Relaxed surfaces of Y4InN3 (P63/mmc)

Miller indices refer to the conventional cell with roughly a = 3.5 Å, c = 27.1 Å. A slab's termination, or an adsorbate's site, needn't be the most stable one. Unless it was free, the lattice is the bulk crystal's, which may come from another functional.

A (0001) slab with O added as an adsorbate (In6N18OY24), relaxed in RPBE with the first 24 atoms held:
49
Lattice="0 6.1069 0 -5.2888 3.0535 0 0 0 40.0227" pbc="T T F"
In -3.526 2.036 6.393
In 0 2.036 6.393
In -1.763 5.089 6.393
Y 0 0 9.103
Y -1.763 3.053 9.103
Y -3.526 6.107 9.103
N -1.763 1.018 10.337
N -3.526 4.071 10.337
N 0 4.071 10.337
Y -3.526 2.036 11.881
Y 0 2.036 11.881
Y -1.763 5.089 11.881
N 0 0 13.258
N -1.763 3.053 13.258
N -3.526 6.107 13.258
Y -1.763 1.018 14.634
Y -3.526 4.071 14.634
Y 0 4.071 14.634
N -3.526 2.036 16.178
N 0 2.036 16.178
N -1.763 5.089 16.178
Y 0 0 17.408
Y -1.763 3.053 17.408
Y -3.526 6.107 17.408
In -1.763 1.018 20.131
In -3.526 4.072 20.131
In 0 4.071 20.131
Y 0 0 22.854
Y -1.763 3.053 22.854
Y -3.526 6.107 22.854
N -3.526 2.036 24.071
N 0 2.036 24.072
N -1.763 5.089 24.072
Y -1.76 1.016 25.638
Y -3.526 4.075 25.638
Y -0.003 4.069 25.638
N -0.004 0.002 26.985
N -1.759 3.056 26.985
N -3.526 6.103 26.985
Y -3.526 2.036 28.366
Y 0 2.036 28.422
Y -1.763 5.089 28.422
N -1.799 1.039 29.884
N -3.526 4.03 29.884
N -5.253 7.146 29.884
Y -5.181 2.991 31.214
Y -1.871 2.991 31.214
Y -3.526 6.231 31.214
O -3.526 2.036 32.244
